Relaxed surfaces of CdBe2Se3 (Cmc21)

Miller indices refer to the conventional cell with roughly a = 11.5 Å, b = 6.7 Å, c = 6.3 Å. A slab's termination, or an adsorbate's site, needn't be the most stable one. Unless it was free, the lattice is the bulk crystal's, which may come from another functional.

A (110) slab (8 Be, 4 Cd and 12 Se atoms), relaxed in r2SCAN+rVV10:
24
Lattice="6.2672 0 0 0 6.6694 0 0 0 24.0468" pbc="T T F"
Se 2.221 0.175 7.106
Se 5.837 2.728 7.283
Be 0.251 0.737 7.711
Cd 3.324 2.415 7.68
Se 5.354 5.956 8.845
Be 3.077 6.094 8.999
Be 6.255 3.896 9.122
Se 2.231 4.059 9.403
Se 2.569 0.707 10.801
Cd 6.198 0.567 11.017
Se 5.361 3.07 11.034
Be 3.109 2.872 11.088
Se 2.227 3.572 13.013
Be 6.243 3.769 12.959
Cd 3.064 6.074 13.03
Se 5.703 5.934 13.246
Se 5.365 2.583 14.644
Be 3.121 2.745 14.925
Be 6.211 0.547 15.047
Se 2.22 0.685 15.202
Be 3.385 5.904 16.336
Cd 0.19 4.226 16.366
Se 2.703 3.914 16.764
Se 5.355 6.467 16.941

A (100) slab (8 Be, 4 Cd and 12 Se atoms), relaxed in r2SCAN+rVV10:
24
Lattice="6.2672 0 0 0 6.6763 0 0 0 24.5406" pbc="T T F"
Se 5.356 2.339 7.091
Se 2.222 4.337 7.091
Be 3.365 2.681 7.806
Be 0.231 3.996 7.806
Cd 6.208 1.206 9.291
Cd 3.074 5.471 9.291
Se 2.588 1.404 9.397
Se 5.722 5.272 9.397
Be 3.127 2.273 11.402
Be 6.261 4.403 11.402
Se 5.378 2.35 11.548
Se 2.245 4.326 11.548
Se 2.245 0.988 12.993
Se 5.378 5.688 12.993
Be 6.261 1.065 13.139
Be 3.127 5.611 13.139
Se 5.722 1.934 15.143
Se 2.588 4.743 15.143
Cd 3.074 2.133 15.25
Cd 6.208 4.544 15.25
Be 0.231 0.658 16.735
Be 3.365 6.019 16.735
Se 2.222 0.999 17.449
Se 5.356 5.677 17.449

A (310) slab (16 Be, 8 Cd and 24 Se atoms), relaxed in r2SCAN+rVV10:
48
Lattice="6.2672 0 0 0 11.5597 0 0 0 25.8255" pbc="T T F"
Se 2.774 7.021 7.018
Se 2.284 2.625 7.093
Se 2.275 10.599 7.533
Cd 0.364 6.822 7.76
Be 0.335 2.707 7.856
Be 0.225 10.661 7.987
Se 5.371 0.942 8.145
Be 3.045 0.96 8.331
Cd 3.041 4.775 8.368
Be 3.065 8.723 8.412
Se 5.698 4.53 8.618
Se 5.364 8.923 8.632
Se 2.583 1.203 10.535
Se 2.227 8.398 10.509
Cd 6.224 1 10.71
Be 6.256 8.577 10.685
Be 6.26 4.79 10.794
Se 2.237 4.814 10.943
Se 5.356 6.708 11.505
Be 3.102 6.726 11.691
Be 3.105 2.952 11.813
Cd 3.063 10.519 11.819
Se 5.354 3.126 11.975
Se 5.697 10.313 11.971
Se 2.22 2.618 13.85
Se 2.563 6.991 13.855
Be 6.239 2.792 14.012
Cd 6.197 6.785 14.006
Be 6.236 10.577 14.134
Se 2.222 10.596 14.321
Se 5.371 0.929 14.883
Be 3.126 0.954 15.031
Cd 3.091 4.743 15.115
Be 3.122 8.727 15.141
Se 5.717 4.541 15.29
Se 5.361 8.905 15.317
Se 2.564 1.213 17.207
Se 2.23 8.38 17.194
Be 6.198 8.58 17.413
Cd 6.175 0.969 17.458
Be 6.178 4.783 17.495
Se 2.237 4.801 17.681
Be 3.359 6.643 17.838
Be 3.469 3.036 17.969
Cd 3.498 10.481 18.066
Se 5.409 6.704 18.293
Se 5.417 3.118 18.733
Se 5.907 10.282 18.808

A (010) slab (16 Be, 8 Cd and 24 Se atoms), relaxed in r2SCAN+rVV10:
48
Lattice="6.2672 0 0 0 11.5476 0 0 0 25.7792" pbc="T T F"
Se 5.41 2.215 7.073
Se 5.41 9.332 7.073
Se 5.895 5.774 7.421
Be 3.47 1.94 7.816
Be 3.47 9.608 7.816
Cd 3.409 5.774 7.851
Se 2.561 0 8.145
Cd 6.144 0 8.241
Be 6.191 3.802 8.409
Be 6.191 7.745 8.409
Se 2.233 3.565 8.571
Se 2.233 7.982 8.571
Se 5.365 3.593 10.516
Se 5.365 7.954 10.516
Be 3.124 3.776 10.639
Be 3.124 7.772 10.639
Cd 3.086 0 10.792
Se 5.719 0 10.911
Se 2.582 5.774 11.484
Cd 6.218 5.774 11.695
Be 6.233 1.984 11.801
Be 6.233 9.564 11.801
Se 2.214 2.196 11.929
Se 2.214 9.352 11.929
Se 5.347 2.196 13.85
Se 5.347 9.352 13.85
Be 3.099 1.984 13.978
Be 3.099 9.564 13.978
Cd 3.084 5.774 14.084
Se 5.715 5.774 14.296
Se 2.585 0 14.869
Cd 6.219 0 14.987
Be 6.258 3.776 15.14
Be 6.258 7.772 15.14
Se 2.231 3.593 15.263
Se 2.231 7.954 15.263
Se 5.367 3.565 17.208
Se 5.367 7.982 17.208
Be 3.057 3.802 17.37
Be 3.057 7.745 17.37
Cd 3.01 0 17.538
Se 5.694 0 17.634
Cd 0.276 5.774 17.929
Be 0.337 1.94 17.963
Be 0.337 9.608 17.963
Se 2.761 5.774 18.358
Se 2.277 2.215 18.706
Se 2.277 9.332 18.706
